Relaxed structures from a DFT study of these cases:
- (cyclopentadienyl)tris(dimethylamido)hafnium adsorbed on a full inhibitor layer of benzotriazole (bound by benzotriazole → C6H5N3*; 1.9 per nm²) on bare Ru(0001)
- the reaction [C6H4N3]H* + HfCp(NMe2)3 → [C6H4N3]Hf(C5H5)(NMe2)2* + HNMe2 (HfCp(NMe2)3 = (cyclopentadienyl)tris(dimethylamido)hafnium) at a full inhibitor layer of benzotriazole (bound by benzotriazole → C6H5N3*; 1.9 per nm²) on bare Ru(0001)
- the reaction HfCp(NMe2)3 → C11H22HfN3* + H* (by C-H scission; HfCp(NMe2)3 = (cyclopentadienyl)tris(dimethylamido)hafnium) at a full inhibitor layer of benzotriazole (bound by benzotriazole → C6H5N3*; 1.9 per nm²) on bare Ru(0001)
- the reaction HfCp(NMe2)3 → Hf(C5H5)(NMe2)2* + NMe2* (HfCp(NMe2)3 = (cyclopentadienyl)tris(dimethylamido)hafnium) at a full inhibitor layer of benzotriazole (bound by benzotriazole → C6H5N3*; 1.9 per nm²) on bare Ru(0001)
- (cyclopentadienyl)tris(dimethylamido)hafnium adsorbed on a full inhibitor layer of benzotriazole (bound by benzotriazole → C6H5N3*; 1.9 per nm²), less one molecule per cell, on bare Ru(0001)
- the reaction HfCp(NMe2)3 → C11H22HfN3* + H* (by C-H scission; HfCp(NMe2)3 = (cyclopentadienyl)tris(dimethylamido)hafnium) at a full inhibitor layer of benzotriazole (bound by benzotriazole → C6H5N3*; 1.9 per nm²), less one molecule per cell, on bare Ru(0001)

They can include metastable forms and reference structures, such as a clean host or a free molecule. Learned potentials proposed many of the starting structures, and made any amorphous part.

A slab (C29H38HfN12Ru100), relaxed in r2SCAN+rVV10 with the first 50 atoms held:
180
Lattice="13.485 0 0 -6.7425 11.6784 0 0 0 27.5" pbc="T T F"
Ru 0 1.557 6
Ru 2.697 1.557 6
Ru 5.394 1.557 6
Ru 8.091 1.557 6
Ru 10.788 1.557 6
Ru -1.349 3.893 6
Ru 1.348 3.893 6
Ru 4.045 3.893 6
Ru 6.742 3.893 6
Ru 9.439 3.893 6
Ru -2.697 6.229 6
Ru 0 6.229 6
Ru 2.697 6.229 6
Ru 5.394 6.229 6
Ru 8.091 6.229 6
Ru -4.046 8.564 6
Ru -1.349 8.564 6
Ru 1.348 8.564 6
Ru 4.045 8.564 6
Ru 6.742 8.564 6
Ru -5.394 10.9 6
Ru -2.697 10.9 6
Ru 0 10.9 6
Ru 2.697 10.9 6
Ru 5.394 10.9 6
Ru 1.348 0.779 8.126
Ru 4.045 0.779 8.126
Ru 6.742 0.779 8.126
Ru 9.439 0.779 8.126
Ru 12.136 0.779 8.126
Ru 0 3.114 8.126
Ru 2.697 3.114 8.126
Ru 5.394 3.114 8.126
Ru 8.091 3.114 8.126
Ru 10.788 3.114 8.126
Ru -1.349 5.45 8.126
Ru 1.348 5.45 8.126
Ru 4.045 5.45 8.126
Ru 6.742 5.45 8.126
Ru 9.439 5.45 8.126
Ru -2.697 7.786 8.126
Ru 0 7.786 8.126
Ru 2.697 7.786 8.126
Ru 5.394 7.786 8.126
Ru 8.091 7.786 8.126
Ru -4.046 10.121 8.126
Ru -1.349 10.121 8.126
Ru 1.348 10.121 8.126
Ru 4.045 10.121 8.126
Ru 6.742 10.121 8.126
Ru 5.4 1.549 10.222
Ru -1.32 3.9 10.215
Ru 1.354 3.882 10.24
Ru 4.055 3.887 10.236
Ru 9.447 3.868 10.244
Ru -2.667 6.227 10.239
Ru 2.699 6.225 10.217
Ru 8.083 6.247 10.206
Ru 1.349 8.54 10.221
Ru -1.359 8.563 10.248
Ru 4.08 8.576 10.211
Ru -5.366 10.908 10.245
Ru -0.029 10.933 10.247
Ru 2.738 10.919 10.222
Ru 5.393 10.898 10.25
Ru 10.796 1.547 10.251
Ru 0.016 1.564 10.258
Ru 2.715 1.555 10.279
Ru 8.061 1.564 10.312
Ru 6.738 3.877 10.265
Ru -0.003 6.231 10.262
Ru 5.395 6.247 10.259
Ru 6.743 8.539 10.263
Ru -4.044 8.576 10.258
Ru -2.685 10.914 10.27
Ru 1.357 10.138 12.196
Ru 6.806 10.078 12.247
Ru 9.469 0.765 12.315
Ru 12.236 0.763 12.345
Ru 0.053 3.138 12.34
Ru 2.619 3.126 12.288
Ru 10.79 3.06 12.305
Ru 4.023 5.374 12.3
Ru 1.392 5.456 12.269
Ru 6.788 5.491 12.309
Ru 9.425 5.473 12.254
Ru 2.677 7.733 12.277
Ru -2.689 7.767 12.331
Ru 0.042 7.815 12.345
Ru 8.087 7.817 12.316
Ru -4.024 10.128 12.3
Ru 1.329 0.738 12.379
Ru 3.987 0.737 12.366
Ru 8.14 3.138 12.42
Ru 5.345 3.196 12.437
Ru 5.396 7.787 12.384
Ru -1.35 10.101 12.402
Ru 6.77 0.745 12.531
Ru -1.335 5.567 12.453
Ru 4.036 10.243 12.456
N -1.312 3.947 13.574
N 3.968 8.635 13.591
N 5.319 1.658 13.663
N 4.564 4.349 14.014
N 3 11.242 14.034
N 0.036 0.604 14.147
N -2.379 6.487 14.069
C 9.958 5.668 14.288
C 8.642 6.268 14.266
N 2.873 8.227 14.327
C 1.751 9.092 14.318
H 6.936 10.129 14.296
C 1.778 10.529 14.262
N 11.169 3.45 14.369
C 10.013 4.222 14.376
C 0.535 11.327 14.43
H 5.236 4.927 14.506
C 7.422 5.505 14.465
H 8.613 7.352 14.463
C 0.478 8.366 14.456
H 0.688 2.554 14.637
C 8.797 3.449 14.586
C 7.548 4.079 14.635
C -0.718 9.157 14.588
C -0.706 10.56 14.561
N 4.953 1.545 14.914
H -1.816 6.67 14.897
H -1.629 8.677 14.922
C 6.627 11.046 14.854
H 3.485 11.57 14.866
H 8.919 2.439 14.958
H 6.709 3.509 15.012
C 3.727 3.721 14.972
H 6.621 6.023 14.986
H 0.538 7.412 14.976
H -1.559 11.091 14.962
H 7.364 0.515 15.093
C 0.204 1.698 15.112
H 5.532 10.84 15.1
H 2.543 5.474 15.216
H -0.748 2.045 15.518
C 4.061 2.425 15.469
H 4.912 7.489 15.512
C 2.764 4.493 15.634
H -6.19 11.019 15.755
H 0.869 1.375 15.923
H 6.35 8.327 16.092
H 10.829 1.449 16.155
C 5.41 7.842 16.421
C 3.461 2.023 16.683
H 2.817 7.711 16.667
C 2.163 4.054 16.802
H 5.699 6.987 17.046
C 10.947 0.899 17.081
H 3.758 1.059 17.081
N 4.551 8.775 17.149
H 2.462 11.193 17.109
Hf 5.583 10.461 17.231
C 2.547 2.821 17.341
H 1.426 4.671 17.302
C 3.308 8.147 17.543
C 3.342 11.586 17.598
H 1.322 0.204 17.926
H -0.671 1.8 17.904
C 11.997 1.102 18.019
H 2.636 8.874 17.996
H -4.199 10.617 17.988
N 7.3 9.924 18.159
H 2.121 2.485 18.282
H 3.496 7.342 18.266
H 8.579 8.257 18.363
C -5.167 10.931 18.402
H 6.863 7.932 18.669
C 7.655 8.669 18.791
C 3.866 11.16 18.845
C 11.782 0.235 19.113
H 3.444 10.404 19.489
H -5.027 11.118 19.477
H 7.825 8.806 19.868
H 12.407 0.147 19.989

A slab (C29H38HfN12Ru100), relaxed in r2SCAN+rVV10 with the first 50 atoms held:
180
Lattice="13.485 0 0 -6.7425 11.6784 0 0 0 27.5" pbc="T T F"
Ru 0 1.557 6
Ru 2.697 1.557 6
Ru 5.394 1.557 6
Ru 8.091 1.557 6
Ru 10.788 1.557 6
Ru -1.349 3.893 6
Ru 1.348 3.893 6
Ru 4.045 3.893 6
Ru 6.742 3.893 6
Ru 9.439 3.893 6
Ru -2.697 6.229 6
Ru 0 6.229 6
Ru 2.697 6.229 6
Ru 5.394 6.229 6
Ru 8.091 6.229 6
Ru -4.046 8.564 6
Ru -1.349 8.564 6
Ru 1.348 8.564 6
Ru 4.045 8.564 6
Ru 6.742 8.564 6
Ru -5.394 10.9 6
Ru -2.697 10.9 6
Ru 0 10.9 6
Ru 2.697 10.9 6
Ru 5.394 10.9 6
Ru 1.348 0.779 8.126
Ru 4.045 0.779 8.126
Ru 6.742 0.779 8.126
Ru 9.439 0.779 8.126
Ru 12.136 0.779 8.126
Ru 0 3.114 8.126
Ru 2.697 3.114 8.126
Ru 5.394 3.114 8.126
Ru 8.091 3.114 8.126
Ru 10.788 3.114 8.126
Ru -1.349 5.45 8.126
Ru 1.348 5.45 8.126
Ru 4.045 5.45 8.126
Ru 6.742 5.45 8.126
Ru 9.439 5.45 8.126
Ru -2.697 7.786 8.126
Ru 0 7.786 8.126
Ru 2.697 7.786 8.126
Ru 5.394 7.786 8.126
Ru 8.091 7.786 8.126
Ru -4.046 10.121 8.126
Ru -1.349 10.121 8.126
Ru 1.348 10.121 8.126
Ru 4.045 10.121 8.126
Ru 6.742 10.121 8.126
Ru 10.787 1.543 10.247
Ru 5.417 1.552 10.226
Ru -1.321 3.903 10.211
Ru 4.052 3.882 10.231
Ru 9.45 3.869 10.236
Ru -2.664 6.235 10.234
Ru 2.695 6.222 10.212
Ru 5.4 6.239 10.249
Ru 8.081 6.252 10.209
Ru -1.355 8.565 10.246
Ru 1.345 8.563 10.231
Ru 4.08 8.578 10.207
Ru -5.377 10.903 10.248
Ru -0.018 10.931 10.244
Ru 0.014 1.566 10.255
Ru 2.707 1.559 10.276
Ru 8.09 1.553 10.309
Ru 1.345 3.883 10.255
Ru 6.744 3.881 10.256
Ru -0.003 6.228 10.264
Ru -4.043 8.585 10.263
Ru 6.745 8.559 10.26
Ru -2.693 10.905 10.29
Ru 2.739 10.9 10.26
Ru 5.393 10.879 10.275
Ru 9.426 5.481 12.245
Ru 2.674 7.722 12.249
Ru 1.334 0.792 12.292
Ru 12.165 0.772 12.273
Ru 2.606 3.12 12.306
Ru 10.786 3.06 12.291
Ru 4.024 5.378 12.287
Ru 1.379 5.454 12.269
Ru 6.788 5.49 12.308
Ru -2.681 7.77 12.327
Ru 0.04 7.809 12.346
Ru 5.404 7.763 12.342
Ru 8.097 7.811 12.302
Ru -4.041 10.124 12.308
Ru 6.802 10.119 12.345
Ru 1.345 10.181 12.275
Ru 3.977 0.749 12.372
Ru 9.507 0.738 12.378
Ru 6.76 0.787 12.423
Ru 0.053 3.079 12.382
Ru 8.142 3.141 12.401
Ru 5.352 3.228 12.412
Ru -1.338 5.57 12.445
Ru -1.339 10.101 12.393
Ru 4.039 10.215 12.518
N 5.328 1.657 13.564
N -1.313 3.951 13.571
N 4.001 8.531 13.584
N 4.548 4.321 14.008
N -2.382 6.502 14.063
H 6.106 10.786 14.106
C 8.631 6.324 14.247
N 11.134 3.483 14.336
C 9.986 4.268 14.342
C 9.942 5.71 14.281
N 2.912 8.033 14.29
C 1.807 8.893 14.314
C 1.917 10.345 14.327
N 3.14 11.049 14.297
C 0.661 11.067 14.373
C 8.762 3.502 14.546
C 7.408 5.57 14.463
H 8.61 7.406 14.462
C 0.522 8.215 14.497
C -0.619 10.409 14.547
N 4.601 1.332 14.62
C 7.523 4.148 14.626
H 5.177 4.892 14.561
C -0.66 9.006 14.628
H 7.49 0.43 14.687
C 6.737 10.119 14.757
H -0.352 1.723 14.888
H 8.873 2.491 14.914
C 3.634 3.659 14.866
H -1.821 6.67 14.895
H 0.564 7.225 14.945
H -1.44 10.997 14.942
H 11.015 1.322 14.996
H 6.681 3.583 15.002
H 6.609 6.099 14.976
H -1.578 8.557 14.977
H 5.596 8.205 15.111
H -5.02 11.467 15.075
C 3.767 2.28 15.208
H 2.643 5.499 15.274
C -5.533 10.551 15.339
C 6.313 8.932 15.481
C 2.716 4.456 15.572
N 11.402 1.107 15.921
C -0.712 1.68 15.92
Hf 4.574 10.518 16.076
C 3.009 1.803 16.295
H -0.716 2.697 16.317
C -5.154 9.629 16.321
C 7.334 8.651 16.415
H -0.031 1.059 16.49
H 3.152 0.767 16.579
H 9.461 1.458 16.636
C 1.976 3.952 16.623
H 10.558 2.837 16.81
H 3.902 7.396 16.79
C 10.483 1.75 16.882
H 2.147 7.489 16.859
N 3.135 9.349 16.89
H -4.262 9.685 16.932
C 2.15 2.617 17
H 7.341 7.803 17.087
H 1.067 9.729 17.123
H 1.287 4.594 17.16
C 3.072 7.949 17.233
H 2.095 11.153 17.201
C 2.044 10.093 17.477
H 1.608 2.214 17.848
H 10.695 1.425 17.897
N 5.401 10.902 17.953
H 12.646 1.264 18.299
H 3.098 7.802 18.324
H 5.157 8.807 18.26
H 2.054 10.041 18.576
C 12.76 0.276 18.733
C 5.47 9.704 18.787
H 0.355 0.095 18.856
H 6.504 9.531 19.119
H 12.331 0.314 19.747
H 4.845 9.807 19.687

A slab (C27H31HfN11Ru100), relaxed in r2SCAN+rVV10 with the first 50 atoms held:
170
Lattice="13.485 0 0 -6.7425 11.6784 0 0 0 27.5" pbc="T T F"
Ru 0 1.557 6
Ru 2.697 1.557 6
Ru 5.394 1.557 6
Ru 8.091 1.557 6
Ru 10.788 1.557 6
Ru -1.349 3.893 6
Ru 1.348 3.893 6
Ru 4.045 3.893 6
Ru 6.742 3.893 6
Ru 9.439 3.893 6
Ru -2.697 6.229 6
Ru 0 6.229 6
Ru 2.697 6.229 6
Ru 5.394 6.229 6
Ru 8.091 6.229 6
Ru -4.046 8.564 6
Ru -1.349 8.564 6
Ru 1.348 8.564 6
Ru 4.045 8.564 6
Ru 6.742 8.564 6
Ru -5.394 10.9 6
Ru -2.697 10.9 6
Ru 0 10.9 6
Ru 2.697 10.9 6
Ru 5.394 10.9 6
Ru 1.348 0.779 8.126
Ru 4.045 0.779 8.126
Ru 6.742 0.779 8.126
Ru 9.439 0.779 8.126
Ru 12.136 0.779 8.126
Ru 0 3.114 8.126
Ru 2.697 3.114 8.126
Ru 5.394 3.114 8.126
Ru 8.091 3.114 8.126
Ru 10.788 3.114 8.126
Ru -1.349 5.45 8.126
Ru 1.348 5.45 8.126
Ru 4.045 5.45 8.126
Ru 6.742 5.45 8.126
Ru 9.439 5.45 8.126
Ru -2.697 7.786 8.126
Ru 0 7.786 8.126
Ru 2.697 7.786 8.126
Ru 5.394 7.786 8.126
Ru 8.091 7.786 8.126
Ru -4.046 10.121 8.126
Ru -1.349 10.121 8.126
Ru 1.348 10.121 8.126
Ru 4.045 10.121 8.126
Ru 6.742 10.121 8.126
Ru 10.792 1.543 10.25
Ru 5.411 1.554 10.216
Ru -1.319 3.903 10.212
Ru 4.052 3.883 10.236
Ru 9.449 3.868 10.236
Ru -2.665 6.228 10.236
Ru 2.697 6.22 10.215
Ru 8.08 6.253 10.206
Ru 1.347 8.542 10.213
Ru -1.358 8.563 10.244
Ru 4.081 8.576 10.207
Ru -5.382 10.904 10.249
Ru -0.028 10.938 10.246
Ru 2.746 10.921 10.23
Ru 0.013 1.568 10.261
Ru 2.705 1.559 10.282
Ru 8.073 1.552 10.313
Ru 1.345 3.882 10.26
Ru 6.741 3.883 10.255
Ru -0.003 6.225 10.262
Ru 5.397 6.247 10.258
Ru -4.044 8.585 10.254
Ru 6.735 8.56 10.266
Ru -2.694 10.912 10.281
Ru 5.396 10.889 10.283
Ru 9.423 5.48 12.247
Ru 1.365 10.132 12.189
Ru 1.338 0.791 12.3
Ru 12.17 0.775 12.3
Ru 2.609 3.125 12.308
Ru 10.788 3.057 12.286
Ru 4.031 5.38 12.295
Ru 1.383 5.458 12.274
Ru 6.793 5.493 12.311
Ru 2.676 7.731 12.26
Ru -2.683 7.76 12.328
Ru 0.041 7.813 12.336
Ru 8.101 7.804 12.291
Ru -4.017 10.122 12.295
Ru 9.486 0.747 12.37
Ru 3.986 0.753 12.371
Ru 0.062 3.073 12.391
Ru 8.14 3.139 12.393
Ru 5.362 3.228 12.406
Ru -1.333 5.562 12.445
Ru 5.381 7.78 12.368
Ru -1.352 10.094 12.392
Ru 6.773 10.136 12.374
Ru 6.8 0.723 12.507
Ru 4.053 10.221 12.52
N 5.339 1.658 13.566
N -1.302 3.936 13.573
N 3.968 8.575 13.646
H 7.76 9.699 13.871
N 4.565 4.326 14.007
N -2.375 6.488 14.063
N 3.023 11.176 14.129
C 1.803 10.472 14.248
N 11.15 3.451 14.323
C 10.006 4.237 14.341
C 9.957 5.681 14.283
C 8.643 6.284 14.271
N 2.833 8.138 14.296
C 1.736 9.026 14.302
C 0.561 11.266 14.409
C 8.785 3.466 14.534
C 7.421 5.526 14.47
H 8.619 7.365 14.476
C 0.456 8.323 14.454
C -0.691 10.53 14.549
N 4.555 1.339 14.579
C 7.543 4.102 14.618
H 5.198 4.9 14.552
C -0.728 9.127 14.582
C 7.035 10.036 14.718
H 8.909 2.45 14.876
C 3.651 3.683 14.877
H -1.817 6.675 14.893
H -1.643 8.667 14.926
H -1.538 11.076 14.944
H 7.413 0.47 15.042
H 6.703 3.53 14.989
H 6.622 6.037 15.001
H 0.508 7.369 14.975
H 1.002 0.432 15.086
C 3.742 2.296 15.184
H 2.725 5.547 15.347
H 6.219 8.062 15.329
Hf 4.774 10.85 15.428
C -6.153 11.195 15.49
C 2.773 4.495 15.618
C 6.537 9.05 15.623
H -0.097 1.799 16.19
N 11.421 1.043 16.277
H 9.311 1.075 16.285
C 2.984 1.812 16.266
H 3.087 0.761 16.51
H -1.338 2.995 16.481
C -1.035 1.967 16.706
H 10.08 2.599 16.728
C 2.04 3.989 16.671
H 4.626 7.838 16.68
N 3.575 9.684 16.669
C 10.157 1.509 16.818
C 7.003 10.931 16.828
H 1.991 11.087 16.842
C 6.519 9.607 16.913
C 2.17 2.639 17.009
H 2.902 7.716 16.956
H 1.515 9.406 17.043
H 1.383 4.637 17.239
C 3.787 8.334 17.161
C 2.317 10.134 17.244
H -6.411 11.623 17.653
H -0.859 1.908 17.794
H 6.168 9.128 17.812
H 10.05 1.261 17.884
H 1.63 2.237 17.857
H 3.947 8.318 18.251
H 2.39 10.235 18.337

A slab (C29H38HfN12Ru100), relaxed in r2SCAN+rVV10 with the first 50 atoms held:
180
Lattice="13.485 0 0 -6.7425 11.6784 0 0 0 27.5" pbc="T T F"
Ru 0 1.557 6
Ru 2.697 1.557 6
Ru 5.394 1.557 6
Ru 8.091 1.557 6
Ru 10.788 1.557 6
Ru -1.349 3.893 6
Ru 1.348 3.893 6
Ru 4.045 3.893 6
Ru 6.742 3.893 6
Ru 9.439 3.893 6
Ru -2.697 6.229 6
Ru 0 6.229 6
Ru 2.697 6.229 6
Ru 5.394 6.229 6
Ru 8.091 6.229 6
Ru -4.046 8.564 6
Ru -1.349 8.564 6
Ru 1.348 8.564 6
Ru 4.045 8.564 6
Ru 6.742 8.564 6
Ru -5.394 10.9 6
Ru -2.697 10.9 6
Ru 0 10.9 6
Ru 2.697 10.9 6
Ru 5.394 10.9 6
Ru 1.348 0.779 8.126
Ru 4.045 0.779 8.126
Ru 6.742 0.779 8.126
Ru 9.439 0.779 8.126
Ru 12.136 0.779 8.126
Ru 0 3.114 8.126
Ru 2.697 3.114 8.126
Ru 5.394 3.114 8.126
Ru 8.091 3.114 8.126
Ru 10.788 3.114 8.126
Ru -1.349 5.45 8.126
Ru 1.348 5.45 8.126
Ru 4.045 5.45 8.126
Ru 6.742 5.45 8.126
Ru 9.439 5.45 8.126
Ru -2.697 7.786 8.126
Ru 0 7.786 8.126
Ru 2.697 7.786 8.126
Ru 5.394 7.786 8.126
Ru 8.091 7.786 8.126
Ru -4.046 10.121 8.126
Ru -1.349 10.121 8.126
Ru 1.348 10.121 8.126
Ru 4.045 10.121 8.126
Ru 6.742 10.121 8.126
Ru 5.405 1.556 10.215
Ru 10.794 1.553 10.235
Ru -1.318 3.898 10.219
Ru 4.055 3.882 10.237
Ru 9.449 3.866 10.237
Ru -2.669 6.228 10.239
Ru 2.699 6.224 10.231
Ru 8.081 6.246 10.204
Ru 1.349 8.545 10.225
Ru 4.074 8.586 10.223
Ru -5.382 10.897 10.249
Ru 2.748 10.929 10.207
Ru 0.016 1.571 10.255
Ru 2.704 1.552 10.268
Ru 8.06 1.559 10.311
Ru 1.342 3.884 10.261
Ru 6.741 3.883 10.254
Ru -0.001 6.225 10.274
Ru 5.4 6.256 10.256
Ru -4.039 8.578 10.267
Ru -1.359 8.559 10.252
Ru 6.742 8.559 10.26
Ru -2.69 10.906 10.28
Ru -0.025 10.93 10.262
Ru 5.399 10.885 10.254
Ru 9.42 5.472 12.245
Ru 1.364 10.144 12.205
Ru 12.186 0.744 12.28
Ru 1.314 0.753 12.3
Ru 9.453 0.834 12.328
Ru 10.796 3.047 12.306
Ru 2.625 3.113 12.333
Ru 4.067 5.405 12.277
Ru 1.378 5.459 12.285
Ru 6.794 5.486 12.312
Ru -2.688 7.744 12.338
Ru 2.666 7.72 12.3
Ru 0.035 7.812 12.341
Ru 8.074 7.828 12.309
Ru -4.064 10.113 12.306
Ru 6.793 10.125 12.301
Ru 3.976 0.738 12.352
Ru 0.05 3.065 12.366
Ru 8.145 3.132 12.417
Ru 5.361 3.233 12.406
Ru 5.388 7.801 12.386
Ru -1.361 10.083 12.4
Ru -1.332 5.548 12.453
Ru 4.108 10.167 12.485
Ru 6.772 0.712 12.561
N 5.282 1.666 13.568
N -1.261 3.928 13.594
N 3.927 8.57 13.666
N 2.762 11.075 13.685
N 4.512 4.327 13.999
N -2.387 6.454 14.071
C 9.958 5.623 14.284
C 8.633 6.2 14.278
C 1.66 8.994 14.326
C 1.675 10.45 14.26
N 11.211 3.423 14.367
C 10.043 4.177 14.371
C 7.426 5.416 14.45
N 2.798 8.153 14.367
N 4.341 1.326 14.471
C 3.373 3.673 14.531
H 8.584 7.281 14.48
C 0.379 8.303 14.475
C 0.457 11.291 14.468
C 8.838 3.384 14.579
C 7.576 3.99 14.607
C -0.804 9.125 14.605
C -0.783 10.527 14.604
H 5.093 4.751 14.717
C 3.356 2.262 14.797
H 2.382 5.551 14.85
H 8.98 2.374 14.943
H -1.829 6.637 14.904
H -1.726 8.651 14.91
H 6.737 3.409 14.967
C 2.319 4.48 15.049
H 6.607 5.906 14.965
H 0.406 7.337 14.972
H 4.715 10.556 15.022
H -1.653 11.055 14.972
H -0.152 0.36 15.081
H 6.225 8.251 15.095
H 7.325 0.449 15.165
H 11.255 1.224 15.358
H 7.004 10.366 15.44
C 2.272 1.753 15.557
H 2.271 0.683 15.736
C 1.302 3.949 15.812
C 6.456 11.232 15.81
H 4.121 6.84 15.881
N 5.013 10.916 15.947
H 9.942 0.315 16.122
C 1.289 2.572 16.065
C 6.033 7.933 16.116
C 11.012 0.509 16.15
H 0.501 4.584 16.173
C 4.932 7.149 16.527
H 0.479 2.148 16.647
H -6.634 11.55 16.778
H 1.025 8.06 16.996
H 11.292 0.932 17.118
H 1.316 10.442 17.11
C 6.832 8.201 17.255
H 7.752 8.769 17.26
H 2.358 6.972 17.385
Hf 4.692 9.4 17.602
C 1.838 7.873 17.706
N 2.736 9.007 17.757
C 5.032 6.961 17.927
C 1.988 10.244 17.955
H 2.659 11.107 18.054
C 6.212 7.607 18.379
H 4.331 6.425 18.55
H 1.385 7.688 18.69
H 7.237 10.559 18.754
H 1.386 10.205 18.873
N 5.18 10.507 19.241
H 6.566 7.646 19.398
C 6.555 10.861 19.551
H -0.077 0.268 19.683
H 3.298 10.524 20.191
C 4.319 10.864 20.355
H 11.042 0.273 20.514
H 6.894 10.381 20.481
H 4.677 10.406 21.289

A slab (C23H33HfN9Ru100), relaxed in r2SCAN+rVV10 with the first 50 atoms held:
166
Lattice="13.485 0 0 -6.7425 11.6784 0 0 0 27.5" pbc="T T F"
Ru 0 1.557 6
Ru 2.697 1.557 6
Ru 5.394 1.557 6
Ru 8.091 1.557 6
Ru 10.788 1.557 6
Ru -1.349 3.893 6
Ru 1.348 3.893 6
Ru 4.045 3.893 6
Ru 6.742 3.893 6
Ru 9.439 3.893 6
Ru -2.697 6.229 6
Ru 0 6.229 6
Ru 2.697 6.229 6
Ru 5.394 6.229 6
Ru 8.091 6.229 6
Ru -4.046 8.564 6
Ru -1.349 8.564 6
Ru 1.348 8.564 6
Ru 4.045 8.564 6
Ru 6.742 8.564 6
Ru -5.394 10.9 6
Ru -2.697 10.9 6
Ru 0 10.9 6
Ru 2.697 10.9 6
Ru 5.394 10.9 6
Ru 1.348 0.779 8.126
Ru 4.045 0.779 8.126
Ru 6.742 0.779 8.126
Ru 9.439 0.779 8.126
Ru 12.136 0.779 8.126
Ru 0 3.114 8.126
Ru 2.697 3.114 8.126
Ru 5.394 3.114 8.126
Ru 8.091 3.114 8.126
Ru 10.788 3.114 8.126
Ru -1.349 5.45 8.126
Ru 1.348 5.45 8.126
Ru 4.045 5.45 8.126
Ru 6.742 5.45 8.126
Ru 9.439 5.45 8.126
Ru -2.697 7.786 8.126
Ru 0 7.786 8.126
Ru 2.697 7.786 8.126
Ru 5.394 7.786 8.126
Ru 8.091 7.786 8.126
Ru -4.046 10.121 8.126
Ru -1.349 10.121 8.126
Ru 1.348 10.121 8.126
Ru 4.045 10.121 8.126
Ru 6.742 10.121 8.126
Ru 5.397 1.546 10.229
Ru 10.797 1.564 10.234
Ru -1.314 3.901 10.208
Ru 4.041 3.883 10.237
Ru 9.434 3.871 10.242
Ru -2.671 6.235 10.24
Ru 2.705 6.215 10.238
Ru 8.062 6.244 10.211
Ru 1.349 8.529 10.215
Ru 4.073 8.572 10.21
Ru -0.032 10.922 10.229
Ru 2.741 10.917 10.218
Ru 5.401 10.886 10.249
Ru 0.041 1.591 10.284
Ru 2.687 1.568 10.274
Ru 8.077 1.569 10.282
Ru 1.345 3.866 10.275
Ru 6.74 3.892 10.261
Ru 0.002 6.22 10.26
Ru 5.405 6.25 10.288
Ru -4.047 8.576 10.266
Ru -1.356 8.574 10.251
Ru 6.732 8.561 10.267
Ru -5.385 10.914 10.252
Ru -2.699 10.909 10.259
Ru 1.364 10.127 12.186
Ru 4.072 0.762 12.275
Ru 9.483 0.777 12.288
Ru 12.167 0.769 12.261
Ru 5.416 3.068 12.262
Ru 10.776 3.071 12.285
Ru 4.054 5.425 12.273
Ru 1.372 5.472 12.278
Ru 9.413 5.484 12.252
Ru 2.653 7.74 12.294
Ru -2.685 7.764 12.32
Ru 0.03 7.821 12.339
Ru 8.059 7.818 12.307
Ru -4.046 10.101 12.297
Ru 6.775 10.111 12.269
Ru 6.792 0.735 12.389
Ru 8.093 3.134 12.426
Ru 2.727 3.163 12.421
Ru 6.75 5.477 12.37
Ru -1.347 5.575 12.446
Ru 5.373 7.814 12.403
Ru -1.35 10.153 12.412
Ru 1.332 0.732 12.456
Ru 0.065 3.083 12.478
Ru 4.035 10.242 12.463
N -1.369 3.94 13.546
N 3.901 8.644 13.627
N 3.035 11.297 14.022
N -2.382 6.53 14.053
C 1.781 10.645 14.24
H 5.233 2.892 14.281
N 11.098 3.471 14.339
C 9.963 4.283 14.347
C 9.941 5.732 14.284
C 8.636 6.361 14.27
N 2.78 8.294 14.341
C 1.686 9.212 14.307
H 4.263 5.285 14.376
C 0.368 8.558 14.422
C 0.584 11.515 14.385
C 7.405 5.636 14.511
H 8.636 7.448 14.45
C -0.797 9.427 14.538
H -4.686 9.999 14.465
C -0.693 10.84 14.541
N 1.219 0.263 14.645
N 3.186 3.445 14.554
C 8.724 3.536 14.554
C 7.495 4.221 14.662
H 6.341 10.543 14.654
H 4.15 1.583 14.775
H 2.522 5.451 14.778
H 12.616 0.565 14.86
C 4.343 2.652 14.914
C 3.403 4.832 14.945
H -1.84 6.765 14.882
H -1.704 8.994 14.945
H -3.532 11.297 14.902
H 3.527 11.611 14.855
H 7.477 0.733 14.99
Hf 1.427 2.361 15.012
H 8.836 2.549 14.987
H 6.584 6.165 14.981
H 0.37 7.644 15.017
H -1.489 11.405 15.011
H 6.66 3.7 15.1
C -4.548 10.94 15.05
C 6.644 11.501 15.115
H 0.456 5.229 15.276
H 4.639 2.823 15.957
H 3.694 4.894 16.002
N 0.024 3.338 16.095
C -0.058 4.78 16.133
H -1.108 5.106 16.084
H -4.679 10.667 16.105
H 6.653 11.348 16.205
H 11.592 3.077 16.919
H -0.846 1.663 17.035
C -0.856 2.753 17.083
H 0.371 5.196 17.058
C 2.321 1.662 17.227
H 1.337 1.199 17.336
H -3.098 11.512 17.281
C 3.514 0.886 17.482
C 2.588 2.974 17.781
H 1.877 3.784 17.851
C 4.458 1.703 18.067
H -0.561 3.041 18.103
C 3.892 3.002 18.237
H 5.463 1.412 18.344
H 4.395 3.859 18.667
